Relaxed structures from a DFT study of the aqueous equilibrium [Ga(H2O)6]³⁺ + C3H5O3⁻ ⇌ [Ga(C3H5O3)(H2O)4]²⁺ + 2 H2O; ligand, in any protonation state: L-lactate

They can include metastable forms and fragments. Learned potentials proposed many of the starting structures.

A dissolved species (3 C, 1 Ga, 13 H and 7 O atoms, charge +2, singlet), relaxed in B3LYP-D4 in a continuum of water:
24
pbc="F F F"
Ga 0.59 -0.692 0.395
O -0.313 1.101 0.384
C -1.684 1.099 -0.091
C -1.804 1.782 -1.445
C -2.128 -0.368 -0.138
O -1.209 -1.264 0.058
O -3.304 -0.637 -0.364
H -2.297 1.611 0.666
H -2.859 1.798 -1.753
H -1.214 1.252 -2.207
H -1.45 2.821 -1.368
O 2.405 0.081 0.73
O 1.018 -0.599 -1.588
O 1.294 -2.55 0.457
O 0.347 -0.794 2.399
H 0.242 0.058 2.859
H 2.543 0.546 1.575
H 0.889 0.267 -2.015
H 0.85 -3.196 -0.123
H 1.003 -1.307 2.903
H 0.161 1.928 0.184
H 1.893 -0.922 -1.869
H 2.774 0.648 0.028
H 2.252 -2.663 0.324

A dissolved species (3 C, 1 Ga, 15 H and 8 O atoms, charge +2, singlet), relaxed in B3LYP-D4 in a continuum of water:
27
pbc="F F F"
Ga -0.988 0.457 0.72
O 1.897 0.099 -0.596
C 1.531 -0.516 -1.843
C 2.072 -1.942 -1.919
C 0.008 -0.501 -2.033
O -0.787 -0.189 -1.061
O -0.419 -0.823 -3.143
H 1.946 0.09 -2.664
H 1.833 -2.389 -2.894
H 3.166 -1.925 -1.803
H 1.637 -2.564 -1.122
O -2.468 1.7 0.126
O 0.295 1.965 0.392
O -2.423 -0.919 1.019
O 0.433 -0.777 1.429
O -1.328 1.069 2.623
H 2.864 0.174 -0.548
H -3.35 1.552 0.51
H -2.284 2.653 0.2
H 0.604 2.442 1.182
H 1.09 1.55 -0.036
H -2.516 -1.257 1.927
H -2.37 -1.694 0.432
H 1.214 -0.658 0.826
H 0.748 -0.637 2.339
H -0.558 1.153 3.213
H -1.846 1.887 2.724

A dissolved species (3 C, 1 Ga, 13 H and 7 O atoms, charge +2, singlet), relaxed in B3LYP-D4 in a continuum of water:
24
pbc="F F F"
Ga 0.568 -0.716 0.352
O -0.277 1.106 0.329
C -1.631 1.15 -0.194
C -1.683 1.86 -1.537
C -2.114 -0.303 -0.285
O -1.227 -1.229 -0.079
O -3.289 -0.533 -0.554
H -2.255 1.665 0.55
H -1.304 2.887 -1.428
H -2.725 1.911 -1.883
H -1.08 1.329 -2.289
O 2.378 0.009 0.804
O 1.103 -0.601 -1.597
O 1.256 -2.582 0.334
O 0.218 -0.866 2.342
H 0.909 -1.28 2.889
H 2.467 0.475 1.655
H 1.011 0.273 -2.018
H 2.057 -2.767 0.857
H -0.029 -0.036 2.786
H 0.235 1.91 0.132
H 1.985 -0.938 -1.836
H 2.813 0.561 0.13
H 0.614 -3.285 0.539

A dissolved species (3 C, 1 Ga, 13 H and 7 O atoms, charge +2, singlet), relaxed in B3LYP-D4 in a continuum of water:
24
pbc="F F F"
Ga -0.269 -0.117 0.854
O -0.585 -0.274 -1.132
C 0.619 -0.458 -1.923
C 0.929 0.774 -2.76
C 1.751 -0.788 -0.944
O 1.491 -0.649 0.322
O 2.84 -1.15 -1.377
H 0.462 -1.339 -2.562
H 1.814 0.579 -3.382
H 1.124 1.646 -2.118
H 0.08 0.995 -3.424
O -2.173 0.437 1.08
O 0.155 -0.021 2.806
O 0.169 1.847 0.703
O -0.841 -2.039 1.114
H -1.243 0.285 -1.579
H -2.838 -0.072 0.581
H -2.495 0.493 1.999
H 0.132 0.852 3.237
H -0.299 -0.646 3.4
H 1.109 2.079 0.809
H -0.339 2.468 1.253
H -1.481 -2.225 1.824
H -0.113 -2.677 1.219

A dissolved species with 12 outer waters (3 C, 1 Ga, 37 H and 19 O atoms, charge +2, singlet), relaxed in B3LYP-D4 in a continuum of water:
60
pbc="F F F"
Ga 0.25 0.357 -0.054
O -0.343 0.374 -1.967
C 0.685 0.207 -2.952
C 0.884 1.464 -3.791
C 1.97 -0.183 -2.218
O 1.959 -0.083 -0.931
O 2.954 -0.563 -2.861
H 0.412 -0.644 -3.597
H 1.677 1.292 -4.532
H 1.165 2.316 -3.155
H -0.044 1.706 -4.327
O -1.578 0.767 0.566
O 0.97 0.355 1.782
O 0.704 2.331 -0.2
O -0.133 -1.628 0.062
H -1.103 0.999 -2.25
H -2.336 0.4 0.017
H -1.769 0.545 1.526
H 1.645 1.065 1.948
H 1.319 -0.527 2.136
H 1.364 2.637 0.467
H -0.088 2.929 -0.178
H -0.56 -1.906 0.927
H 0.698 -2.183 -0.01
O -1.098 -2.303 2.433
H -1.733 -3.029 2.523
H -1.552 -1.488 2.762
O 2.089 -3.097 0.155
H 1.995 -4.058 0.067
H 2.904 -2.85 -0.361
O 1.691 -1.991 2.685
H 0.762 -2.281 2.806
H 1.969 -2.448 1.859
O -4.802 0.324 3.539
H -5.242 0.975 2.97
H -5.274 -0.507 3.368
O -2.124 -2.318 -1.804
H -2.468 -3.195 -1.574
H -1.374 -2.166 -1.188
O -2.146 0.124 3.06
H -1.684 0.621 3.753
H -3.117 0.208 3.253
O -3.507 -0.148 -0.99
H -3.131 -1.01 -1.316
H -4.371 -0.35 -0.602
O -2.352 1.879 -2.491
H -2.219 2.602 -1.841
H -2.992 1.275 -2.055
O 4.314 0.772 0.291
H 3.541 0.357 -0.153
H 4.688 0.072 0.847
O 4.286 -2.383 -1.264
H 3.929 -1.673 -1.85
H 4.929 -1.935 -0.695
O -1.699 3.502 -0.278
H -2.045 2.828 0.336
H -1.992 4.361 0.064
O 2.666 2.403 1.675
H 3.035 2.98 2.359
H 3.422 1.92 1.248
